Relaxed surfaces of Hf (P63/mmc)

Miller indices refer to the conventional cell with roughly a = 3.2 Å, c = 5.0 Å. A slab's termination, or an adsorbate's site, needn't be the most stable one. Unless it was free, the lattice is the bulk crystal's, which may come from another functional.

A (0001) slab with OH added as an adsorbate (HHf12O), relaxed in RPBE with the first 6 atoms held:
14
Lattice="0 5.5998 0 -4.8495 2.7999 0 0 0 22.6705" pbc="T T F"
Hf -3.233 1.867 6.361
Hf 0 1.867 6.361
Hf -1.617 4.666 6.361
Hf -1.617 0.933 8.737
Hf -3.233 3.733 8.737
Hf 0 3.733 8.737
Hf 0 1.852 11.435
Hf -1.602 4.674 11.436
Hf -3.247 7.474 11.436
Hf -1.636 0.944 13.825
Hf -3.213 3.744 13.825
Hf 0 3.708 13.826
O 0 5.598 15.083
H -4.849 2.802 16.054

A (0001) slab with OH added as an adsorbate (HHf12O), relaxed in RPBE with the first 6 atoms held:
14
Lattice="0 5.5998 0 -4.8495 2.7999 0 0 0 22.6705" pbc="T T F"
Hf -3.233 1.867 6.361
Hf 0 1.867 6.361
Hf -1.617 4.666 6.361
Hf -1.617 0.933 8.737
Hf -3.233 3.733 8.737
Hf 0 3.733 8.737
Hf -0.001 1.867 11.438
Hf -1.616 4.668 11.439
Hf -3.233 7.465 11.444
Hf -1.633 0.945 13.855
Hf -3.233 3.713 13.852
Hf -4.833 6.543 13.854
O -3.236 7.464 15.196
H -3.237 1.869 16.168
